Relaxed structures from a DFT study of an O vacancy near the interface of amorphous HfO2 on amorphous In3GaZn2O8

They can include metastable forms and reference structures, such as a clean host or a free molecule. Learned potentials proposed many of the starting structures, and made any amorphous part.

A periodic cell (Ga10Hf40In30O159Zn20, charge +2), relaxed in r2SCAN:
259
Lattice="11 0 0 0 11 0 0 0 26.6804" pbc="T T T"
O 4.357 5.726 0.331
In 1.718 9.268 0.311
O 5.102 10.984 0.475
Ga 0.814 4.123 0.749
O 3.465 8.26 0.719
O 10.468 5.416 0.887
In 9.574 1.888 0.982
Zn 5.105 1.865 1.074
O 0.382 7.802 1.151
O 6.992 5.305 1.444
Zn 6.887 7.392 1.469
O 7.386 9.716 1.525
O 8.829 7.368 1.589
In 9.582 9.412 1.826
O 0.559 2.653 1.913
O 0.676 10.232 1.916
In 1.838 0.984 2.018
O 1.923 5.083 1.979
In 4.857 9.512 1.972
In 3.653 6.505 2.114
In 8.876 5.284 2.347
Zn 7.218 0.42 2.432
O 3.564 2.167 2.38
Ga 0.732 6.486 2.434
O 9.228 0.433 2.492
O 6.407 2.273 2.538
Zn 5.929 4.12 2.495
O 9.12 3.218 2.763
O 5.365 7.613 2.777
O 3.111 10.425 2.904
Zn 3.019 3.799 3.278
O 2.122 7.367 3.298
O 4.585 5.022 3.473
O 5.741 10.7 3.582
O 10.499 5.924 3.67
In 1.531 9.271 3.72
Zn 4.222 0.882 3.812
O 10.25 9.093 3.902
Zn 7.754 2.47 3.995
In 10.983 3.403 3.984
O 0.686 1.277 4.24
O 7.878 5.615 4.245
In 9.934 0.136 4.524
In 5.755 6.578 4.675
In 9.227 7.376 4.686
O 1.853 3.932 4.778
O 7.983 0.686 4.933
O 7.271 8.093 4.863
In 6.62 9.927 5.348
O 3.476 1.345 5.472
O 9.768 3.637 5.635
O 7.037 3.094 5.697
O 3.828 6.895 5.678
O 1.85 9.292 5.771
Ga 8.069 4.655 5.87
In 1.524 1.181 6.217
In 2.607 5.245 6.211
O 6.306 5.508 6.372
O 4.733 9.693 6.353
O 10.661 0.041 6.509
Ga 3.349 8.447 6.53
O 9.888 7.93 6.565
Ga 4.233 0.404 6.875
Zn 5.48 3.575 6.865
In 7.613 1.416 6.961
Zn 0.308 9.165 6.964
O 7.471 10.339 7.212
O 5.55 1.546 7.403
O 0.999 5.52 7.448
O 3.807 4.205 7.5
O 8.814 5.303 7.46
In 10.569 3.966 7.656
O 2.717 0.302 7.891
O 0.84 2.25 7.921
Ga 9.147 7.041 7.951
O 9.067 2.308 8.087
Zn 6.36 6.05 8.178
O 2.858 8.062 8.276
In 10.305 0.558 8.55
O 6.327 4.059 8.796
O 7.538 7.54 8.765
O 0.493 9.743 8.847
Zn 1.468 6.699 8.945
In 7.023 9.662 9.099
Zn 2.146 1.897 9.323
O 10.429 7.005 9.29
Zn 5.401 1.259 9.399
In 4.313 4.422 9.548
In 2.625 9.783 9.493
O 4.941 10.325 9.621
O 7.268 1.145 9.693
In 8.007 3.332 9.739
O 9.056 9.996 9.732
O 10.048 4.225 9.791
O 5.281 6.402 9.83
O 3.983 2.398 9.871
O 2.648 5.624 10.212
Ga 10.521 8.779 10.246
O 10.434 1.166 10.508
O 2.323 0.413 10.742
O 1.376 8.024 10.7
Ga 9.811 5.885 10.774
In 7.025 7.05 10.994
In 3.758 7.203 11.035
In 8.525 0.525 11.236
O 1.663 2.91 11.197
O 8.012 5.236 11.168
O 6.657 9.079 11.19
O 9.18 7.634 11.337
In 10.608 3.003 11.542
Ga 5.147 10.093 11.577
O 8.501 2.653 11.74
O 3.551 9.117 11.705
Zn 0.762 0.376 11.829
In 3.569 1.867 11.912
O 4.091 4.033 12.023
In 2.057 4.746 12.063
O 10.814 9.684 12.071
O 5.443 0.851 12.248
O 10.894 5.207 12.168
O 5.406 6.734 12.545
In 1.39 8.398 12.774
Zn 8.102 4.174 12.877
O 2.606 6.569 13.129
In 9.152 8.779 13.094
O 8.101 10.691 13.057
O 10.846 1.515 13.153
Ga 5.098 5.012 13.158
O 2.64 0.966 13.588
O 5.24 9.831 13.739
O 6.46 3.999 13.785
O 10.762 7.493 13.84
O 1.301 3.951 13.979
Zn 5.891 8.019 13.989
O 7.744 7.698 14.084
Hf 6.382 0.414 14.201
Hf 0.01 5.585 14.328
O 9.235 4.587 14.385
Zn 3.39 10.327 14.362
Zn 9.797 0.716 14.654
Hf 1.219 2.033 14.666
O 2.261 8.722 14.727
O 4.355 5.19 14.882
O 5.204 1.902 15.118
Hf 3.211 6.861 15.086
O 8.1 0.46 15.397
O 0.486 10.941 15.403
Zn 8.304 6.687 15.555
O 10.471 2.433 15.667
O 4.86 7.907 15.701
Hf 5.825 3.859 15.757
O 1.592 6 15.832
O 2.467 2.34 16.241
O 10.045 5.945 16.206
O 5.904 10.773 16.208
O 3.126 10.669 16.325
O 7.504 2.814 16.388
Hf 9.281 3.852 16.387
O 6.932 5.455 16.366
Hf 1.339 9.762 16.713
Hf 4.334 1.181 16.868
O 7.669 7.94 17.038
Hf 5.855 8.945 17.159
Hf 7.779 0.913 17.309
O 4.644 3.402 17.343
O 10.764 8.28 17.339
O 0.136 4.141 17.604
Hf 0.623 6.393 17.599
O 9.48 10.697 17.686
Hf 2.016 3.297 17.917
O 2.293 7.895 17.885
O 9.241 2.095 18.248
O 8.667 4.688 18.185
O 5.947 1.303 18.337
Hf 7.099 6.02 18.33
Hf 9.05 8.812 18.339
O 5.376 7.435 18.467
O 4.542 9.954 18.497
O 7.239 10.028 18.535
O 1.248 10.766 18.472
O 3.336 1.867 18.692
O 2.172 5.137 18.775
Hf 10.467 0.596 19.235
O 0.865 2.176 19.159
O 5.949 4.86 19.32
Hf 3.732 8.211 19.345
Hf 5.206 3.044 19.433
Hf 10.003 3.667 19.415
O 10.808 6.098 19.503
O 8.335 7.209 19.501
O 10.101 9.431 20.003
Hf 5.911 10.773 20.03
Hf 2.463 0.683 20.116
O 6.8 2.514 20.502
O 4.478 1.062 20.739
O 9.77 1.985 20.714
O 8.725 4.601 20.692
Hf 1.481 5.638 20.685
O 3.384 6.72 20.68
O 2.534 9.602 20.659
O 5.045 9.144 20.936
O 0.572 0.26 21.063
O 4.19 3.756 21.095
O 0.414 4.006 21.065
Hf 9.303 6.448 21.144
O 7.333 10.72 21.391
Hf 0.543 9.258 21.472
O 2.24 1.958 21.73
O 0.196 7.114 21.747
Hf 7.497 3.552 21.984
Hf 0.238 2.152 22.145
O 8.07 7.701 22.131
Hf 4.353 5.538 22.201
O 6.383 5.261 22.356
Hf 4.111 2.2 22.644
O 2.2 5.621 22.587
Hf 3.855 9.153 22.611
Hf 8.087 9.614 22.763
O 1.911 8.658 22.945
O 10.128 9.468 22.904
O 8.867 5.42 23.048
O 4.099 0.071 23.103
O 6.17 2.427 23.211
O 4.723 7.375 23.233
O 8.901 2.665 23.272
O 4.047 4.122 23.608
O 0.529 0.703 23.769
O 0.435 3.296 23.83
Hf 7.255 6.624 23.802
Hf 1.379 6.896 23.889
O 7.124 8.691 24.29
O 8.562 10.988 24.3
O 3.194 1.911 24.552
Hf 9.717 4.261 24.555
Hf 7.473 1.784 24.691
O 3.795 9.222 24.85
Hf 10.429 10.306 24.833
O 6.087 0.266 24.89
O 10.923 5.962 24.901
O 5.761 5.843 24.995
O 2.803 6.341 25.097
Hf 4.09 0.162 25.249
Hf 1.154 1.938 25.296
O 0.526 8.552 25.298
O 8.015 3.594 25.464
O 8.406 6.319 25.461
Hf 3.861 4.313 25.6
Hf 4.506 7.412 25.618
O 10.57 3.155 26.194
O 9.204 9.198 26.249
Hf 7.182 9.984 26.15
O 10.824 0.622 26.277
O 5.303 3.124 26.306
O 2.151 3.55 26.286
Zn 6.726 4.726 26.325
Hf 10.008 7.157 26.379
O 2.369 0.333 26.494
O 7.883 1.039 26.64
O 6.025 8.311 26.632

A periodic cell (Ga10Hf40In30O159Zn20), relaxed in r2SCAN:
259
Lattice="11 0 0 0 11 0 0 0 26.6804" pbc="T T T"
O 4.34 5.686 0.305
In 1.726 9.262 0.327
O 5.087 10.948 0.446
Ga 0.801 4.106 0.737
O 3.477 8.233 0.696
O 10.432 5.373 0.825
In 9.563 1.865 0.975
Zn 5.073 1.836 1.053
O 0.409 7.747 1.127
O 6.964 5.282 1.429
Zn 6.89 7.384 1.461
O 7.385 9.69 1.501
O 8.835 7.345 1.55
In 9.595 9.384 1.832
O 0.509 2.646 1.883
O 0.686 10.194 1.918
O 1.907 5.048 1.991
In 4.841 9.497 1.979
In 3.664 6.463 2.098
In 1.766 0.981 2.178
O 3.524 2.164 2.344
In 8.86 5.271 2.315
Ga 0.752 6.478 2.448
Zn 7.235 0.372 2.464
O 9.235 0.403 2.483
Zn 5.933 4.085 2.512
O 6.336 2.21 2.56
O 9.067 3.201 2.732
O 5.369 7.587 2.754
O 3.118 10.413 2.93
Zn 3.005 3.769 3.326
O 2.153 7.34 3.301
O 4.567 4.993 3.474
O 10.511 5.857 3.65
O 5.759 10.645 3.587
Zn 4.307 0.918 3.747
In 1.567 9.238 3.791
O 10.274 9.051 3.902
Zn 7.739 2.438 3.983
In 10.934 3.458 3.963
O 0.689 1.303 4.19
O 7.867 5.599 4.217
In 9.964 0.109 4.535
In 5.754 6.557 4.666
In 9.235 7.353 4.704
O 8 0.665 4.929
O 1.839 3.81 4.867
O 7.267 8.056 4.897
O 3.526 1.398 5.393
In 6.643 9.902 5.377
O 9.746 3.655 5.647
O 7.022 3.076 5.678
O 3.865 6.857 5.743
O 1.887 9.151 5.848
Ga 8.046 4.647 5.852
In 1.557 1.462 6.157
In 2.611 5.22 6.231
O 6.288 5.466 6.364
O 4.744 9.699 6.395
O 10.758 0.124 6.504
O 9.867 8 6.574
Ga 3.412 8.405 6.599
Ga 4.237 0.441 6.793
In 7.626 1.42 6.946
Zn 5.464 3.559 6.855
Zn 0.305 9.223 6.949
O 7.504 10.345 7.235
O 5.56 1.536 7.412
O 8.78 5.36 7.441
O 0.964 5.575 7.403
O 3.779 4.142 7.525
In 10.522 4.022 7.662
O 2.717 0.455 7.812
O 0.838 2.356 7.944
Ga 9.106 7.104 7.942
O 9.052 2.325 8.109
Zn 6.417 6.035 8.16
O 2.976 8.084 8.424
In 10.341 0.601 8.537
O 6.343 4.05 8.795
O 7.511 7.576 8.78
O 0.531 9.758 8.858
Zn 1.349 6.655 8.951
In 7.044 9.705 9.13
O 10.37 7.029 9.292
In 2.63 9.999 9.349
Zn 5.388 1.238 9.388
Zn 2.139 2.05 9.35
In 4.353 4.418 9.562
O 7.251 1.095 9.721
O 4.862 10.316 9.66
In 8.005 3.328 9.759
O 10.036 4.258 9.804
O 5.304 6.394 9.79
O 9.099 10.004 9.751
O 4.008 2.404 9.904
O 2.651 5.607 10.137
Ga 10.543 8.784 10.261
O 10.456 1.199 10.505
In 3.652 7.426 10.493
O 2.329 0.472 10.749
O 1.331 7.902 10.707
Ga 9.78 5.911 10.797
In 6.984 7.073 11.025
In 8.556 0.532 11.241
O 1.676 2.965 11.197
O 7.99 5.252 11.183
O 6.628 9.115 11.19
O 9.157 7.651 11.368
In 10.623 3.036 11.557
Ga 5.089 10.073 11.616
Zn 0.769 0.377 11.824
O 8.511 2.66 11.752
O 3.512 9.042 11.78
In 3.58 1.896 11.94
O 4.097 4.052 12.039
In 2.09 4.822 12.024
O 10.876 9.668 12.072
O 10.902 5.231 12.168
O 5.431 0.84 12.274
O 5.434 6.755 12.559
In 1.473 8.374 12.762
Zn 8.12 4.198 12.885
O 10.848 1.512 13.147
Ga 5.112 5.059 13.145
In 9.2 8.79 13.119
O 8.14 10.709 13.069
O 2.391 6.48 13.332
O 2.641 0.956 13.596
O 6.464 4.008 13.771
O 5.234 9.825 13.753
O 10.789 7.53 13.875
O 1.302 3.919 13.953
Zn 5.883 8.001 13.987
Hf 6.391 0.4 14.193
O 7.759 7.797 14.154
Hf 0.097 5.617 14.316
O 9.282 4.621 14.371
Zn 3.391 10.318 14.377
Zn 9.793 0.703 14.631
Hf 1.219 2.038 14.654
O 2.27 8.712 14.8
O 4.386 5.208 14.895
O 5.231 1.903 15.108
Hf 3.202 6.839 15.167
O 8.107 0.451 15.406
O 0.475 10.923 15.397
Zn 8.35 6.693 15.533
O 10.468 2.418 15.667
Hf 5.85 3.864 15.734
O 4.878 7.907 15.72
O 1.629 5.899 15.914
O 2.477 2.349 16.227
O 10.084 5.955 16.2
O 5.906 10.768 16.206
O 6.977 5.45 16.344
O 3.126 10.693 16.333
O 7.531 2.817 16.378
Hf 9.304 3.868 16.356
Hf 1.349 9.75 16.683
Hf 4.351 1.191 16.853
O 7.688 7.922 17.054
Hf 5.877 8.938 17.15
Hf 7.797 0.914 17.306
O 4.667 3.397 17.325
O 10.784 8.274 17.352
O 0.137 4.125 17.609
Hf 0.624 6.382 17.613
O 9.497 10.684 17.679
Hf 2.021 3.292 17.904
O 2.324 7.864 17.86
O 8.689 4.679 18.169
O 5.959 1.298 18.327
O 9.245 2.072 18.262
Hf 7.13 6.014 18.311
Hf 9.063 8.805 18.34
O 5.399 7.426 18.465
O 4.56 9.94 18.49
O 7.258 10.028 18.532
O 1.264 10.748 18.468
O 3.348 1.867 18.68
O 2.185 5.114 18.787
O 0.876 2.16 19.146
Hf 10.484 0.576 19.23
O 5.964 4.856 19.291
Hf 3.75 8.197 19.331
Hf 5.221 3.042 19.417
Hf 10.011 3.643 19.407
O 10.821 6.082 19.509
O 8.359 7.193 19.499
O 10.11 9.423 20.004
Hf 5.924 10.764 20.019
Hf 2.477 0.669 20.097
O 6.813 2.513 20.487
O 2.553 9.584 20.64
O 4.49 1.049 20.722
O 9.787 1.96 20.713
O 8.728 4.581 20.669
Hf 1.493 5.614 20.686
O 3.397 6.71 20.668
O 5.067 9.131 20.923
O 0.595 0.24 21.055
O 4.199 3.746 21.073
O 0.416 3.989 21.058
Hf 9.318 6.42 21.146
O 7.346 10.709 21.38
Hf 0.563 9.241 21.463
O 2.253 1.946 21.712
O 0.21 7.096 21.746
Hf 7.515 3.538 21.982
Hf 0.252 2.131 22.149
O 8.089 7.681 22.116
Hf 4.367 5.526 22.186
O 6.394 5.24 22.336
Hf 4.122 2.187 22.629
O 2.216 5.607 22.576
Hf 3.877 9.129 22.6
Hf 8.108 9.597 22.745
O 1.931 8.642 22.928
O 10.149 9.445 22.89
O 8.868 5.387 23.025
O 4.093 0.056 23.077
O 6.181 2.406 23.186
O 4.757 7.348 23.201
O 8.921 2.639 23.257
O 4.061 4.106 23.583
O 0.535 0.685 23.759
O 0.455 3.279 23.814
Hf 7.257 6.608 23.791
Hf 1.383 6.885 23.881
O 7.136 8.678 24.257
O 8.582 10.971 24.272
O 3.218 1.912 24.536
Hf 9.734 4.232 24.548
Hf 7.483 1.755 24.676
O 3.84 9.188 24.809
Hf 10.44 10.275 24.831
O 6.098 0.241 24.862
O 10.929 5.938 24.869
O 5.768 5.816 24.979
O 2.813 6.316 25.064
Hf 4.09 0.136 25.224
Hf 1.164 1.892 25.308
O 0.537 8.521 25.283
O 8.005 3.582 25.427
O 8.416 6.309 25.425
Hf 3.853 4.274 25.576
Hf 4.513 7.382 25.614
Hf 7.185 9.961 26.136
O 10.564 3.108 26.155
O 9.206 9.173 26.22
O 10.815 0.586 26.27
O 5.301 3.09 26.278
O 2.136 3.54 26.265
Zn 6.712 4.687 26.318
O 2.352 0.28 26.391
Hf 10.016 7.135 26.361
O 7.881 1.019 26.609
O 6.051 8.269 26.587

A periodic cell (Ga10Hf40In30O159Zn20, charge +2), relaxed in r2SCAN:
259
Lattice="11 0 0 0 11 0 0 0 26.6804" pbc="T T T"
O 4.263 5.713 0.346
In 1.676 9.238 0.285
O 5.051 10.935 0.517
Ga 0.771 4.069 0.753
O 3.426 8.234 0.761
O 10.454 5.383 0.932
In 9.536 1.845 0.957
Zn 5.061 1.816 1.095
O 0.37 7.755 1.139
O 6.925 5.284 1.464
Zn 6.871 7.391 1.462
O 7.335 9.629 1.535
O 8.819 7.341 1.635
In 9.587 9.376 1.823
O 0.509 2.601 1.913
O 0.673 10.174 1.939
O 1.887 5.012 2.016
In 4.804 9.487 2.027
In 1.802 0.94 2.057
In 3.613 6.463 2.156
In 8.824 5.253 2.342
Zn 7.197 0.361 2.414
O 3.526 2.135 2.399
Ga 0.689 6.431 2.426
O 9.203 0.387 2.482
Zn 5.888 4.076 2.512
O 6.363 2.224 2.55
O 9.078 3.186 2.755
O 5.334 7.579 2.784
O 3.087 10.396 2.984
Zn 2.978 3.753 3.318
O 2.074 7.3 3.328
O 4.545 4.983 3.505
O 5.736 10.672 3.605
O 10.473 5.866 3.685
Zn 4.23 0.875 3.822
In 1.525 9.211 3.771
O 10.251 9.072 3.918
Zn 7.728 2.417 3.98
In 10.941 3.409 3.966
O 0.678 1.274 4.227
O 7.851 5.605 4.237
In 9.943 0.118 4.527
In 5.739 6.556 4.68
In 9.211 7.355 4.679
O 1.822 3.839 4.85
O 7.992 0.658 4.935
O 7.25 8.066 4.899
In 6.618 9.911 5.37
O 3.497 1.375 5.475
O 9.752 3.627 5.643
O 7.029 3.062 5.678
O 3.835 6.875 5.746
Ga 8.049 4.628 5.845
O 1.859 9.183 5.832
In 1.532 1.337 6.197
In 2.601 5.219 6.224
O 6.277 5.45 6.353
O 4.726 9.697 6.391
O 10.702 0.094 6.517
O 9.869 7.976 6.545
Ga 3.376 8.423 6.615
Ga 4.228 0.42 6.88
Zn 5.462 3.544 6.854
In 7.633 1.415 6.958
Zn 0.288 9.209 6.966
O 7.494 10.342 7.211
O 5.566 1.536 7.411
O 8.78 5.346 7.42
O 0.978 5.557 7.425
O 3.784 4.157 7.511
In 10.53 4.008 7.659
O 2.699 0.388 7.876
O 0.834 2.322 7.934
Ga 9.116 7.088 7.921
O 9.066 2.314 8.106
Zn 6.444 6.013 8.142
O 2.961 8.088 8.429
In 10.353 0.607 8.57
O 6.346 4.027 8.783
O 7.522 7.574 8.751
Zn 1.383 6.696 8.947
O 0.525 9.767 8.859
In 7.037 9.7 9.099
O 10.379 7.02 9.261
Zn 5.413 1.294 9.411
Zn 2.122 2.029 9.367
In 4.345 4.429 9.548
In 2.628 9.948 9.474
O 4.937 10.365 9.593
O 7.278 1.121 9.708
O 5.336 6.375 9.747
O 9.089 10.023 9.721
In 8.003 3.325 9.771
O 10.018 4.248 9.786
O 4.001 2.427 9.9
O 2.667 5.654 10.151
Ga 10.516 8.794 10.242
O 10.458 1.198 10.552
In 3.75 7.374 10.597
O 1.272 7.938 10.697
O 2.303 0.512 10.783
Ga 9.781 5.904 10.77
In 6.988 7.072 11.006
O 1.652 3.014 11.14
In 8.552 0.524 11.236
O 7.991 5.262 11.184
O 6.659 9.125 11.168
O 9.162 7.657 11.312
In 10.61 3.061 11.581
O 3.505 9.146 11.555
Ga 5.126 10.122 11.56
O 8.488 2.66 11.764
Zn 0.765 0.415 11.906
In 3.566 1.969 11.946
In 2.052 4.851 12.025
O 4.072 4.109 12.054
O 10.814 9.706 12.111
O 5.443 0.896 12.226
O 10.857 5.234 12.168
O 5.288 6.853 12.45
In 1.341 8.308 12.733
Zn 8.116 4.207 12.911
In 9.158 8.691 13.103
O 8.207 10.672 13.092
O 10.788 1.62 13.232
Ga 5.015 5.181 13.178
O 2.287 6.48 13.381
O 2.594 1.077 13.593
O 5.219 9.869 13.645
O 6.443 4.21 13.761
O 1.291 3.896 13.871
O 10.706 7.462 13.932
Zn 5.827 8.04 13.958
O 7.688 7.676 14.079
Hf 6.377 0.458 14.172
Zn 3.389 10.402 14.246
Zn 9.708 0.48 14.374
O 9.343 4.412 14.418
Hf 0.088 5.52 14.387
O 2.222 8.87 14.541
Hf 1.191 2.097 14.744
O 4.378 5.378 14.945
O 5.282 1.981 15.013
Hf 3.094 7.015 15.247
O 8.104 0.687 15.339
O 0.368 0.156 15.412
Zn 8.364 6.8 15.594
Hf 5.827 3.964 15.711
O 4.845 8.01 15.667
O 1.608 5.759 15.968
O 2.605 2.395 16.143
O 5.92 10.773 16.14
O 10.063 5.963 16.241
O 3.115 10.736 16.227
O 0.102 3.165 16.348
O 7.475 2.885 16.405
O 7.093 5.431 16.403
Hf 9.21 3.937 16.467
Hf 1.352 9.853 16.587
Hf 4.312 1.272 16.742
O 2.323 7.979 16.982
O 7.593 7.967 17.064
Hf 5.745 8.974 17.194
Hf 7.706 0.981 17.272
O 4.684 3.428 17.262
O 10.684 8.429 17.331
Hf 0.725 6.716 17.521
O 9.363 10.743 17.639
Hf 1.865 3.276 17.816
O 5.815 1.317 18.24
O 9.201 2.15 18.2
O 8.845 4.775 18.254
Hf 8.935 8.872 18.347
Hf 7.098 6.027 18.353
O 1.203 10.709 18.415
O 3.211 1.749 18.507
O 5.354 7.343 18.46
O 4.464 9.851 18.549
O 0.536 4.921 18.621
O 7.153 10.07 18.554
O 0.733 2.184 19.047
Hf 10.405 0.569 19.19
O 2.953 4.211 19.318
O 6.128 4.663 19.294
O 1.752 7.197 19.346
Hf 4.955 3.059 19.35
O 8.457 7.14 19.479
Hf 9.955 3.61 19.557
Hf 3.774 8.111 19.55
Hf 2.414 0.615 20.023
O 9.967 9.545 19.971
Hf 5.887 10.914 20.026
O 6.632 2.139 20.385
Hf 1.787 5.439 20.442
O 4.319 1.039 20.693
O 9.739 1.878 20.718
O 2.528 9.575 20.673
O 8.615 4.476 20.819
O 3.778 6.499 20.787
O 0.589 0.201 20.995
O 4.985 9.112 20.976
O 0.327 4.012 21.082
Hf 9.078 6.373 21.338
Hf 0.525 9.08 21.288
O 4.735 3.672 21.374
O 10.949 7.032 21.379
O 7.228 10.694 21.435
O 2.223 2.025 21.629
Hf 7.089 3.396 21.819
Hf 0.265 2.113 22.087
O 7.837 7.704 22.113
O 6.457 5.314 22.433
Hf 4.44 5.529 22.451
O 2.147 5.602 22.451
Hf 3.789 9.124 22.643
Hf 4.03 2.123 22.677
Hf 8.113 9.605 22.719
O 1.844 8.466 22.828
O 10.15 9.381 22.811
O 4.057 0.017 23.123
O 8.623 2.789 23.204
O 8.911 5.633 23.233
O 6.046 2.296 23.27
O 4.79 7.44 23.367
O 0.563 0.638 23.739
O 3.868 4.02 23.672
O 0.31 3.191 23.816
Hf 1.326 6.754 23.847
Hf 7.202 6.675 23.925
O 8.605 0.023 24.223
O 7.274 8.718 24.338
Hf 9.626 4.175 24.524
O 3.142 1.815 24.594
Hf 7.427 1.739 24.679
Hf 10.44 10.243 24.754
O 6.064 0.172 24.916
O 10.883 5.869 24.948
O 3.63 9.186 24.901
O 5.65 5.738 24.977
O 2.776 6.261 25.013
Hf 4.058 0.103 25.295
Hf 1.109 1.874 25.302
O 0.506 8.477 25.257
O 8.013 3.489 25.569
O 8.29 6.285 25.626
Hf 3.831 4.246 25.653
Hf 4.416 7.382 25.672
O 10.795 0.551 26.233
O 10.539 3.115 26.195
Hf 7.197 9.931 26.159
O 5.282 3.072 26.337
O 2.107 3.494 26.296
Zn 6.729 4.705 26.329
O 9.223 9.173 26.263
Hf 9.989 7.103 26.383
O 2.337 0.3 26.548
O 6.019 8.227 26.547
O 7.862 0.95 26.64
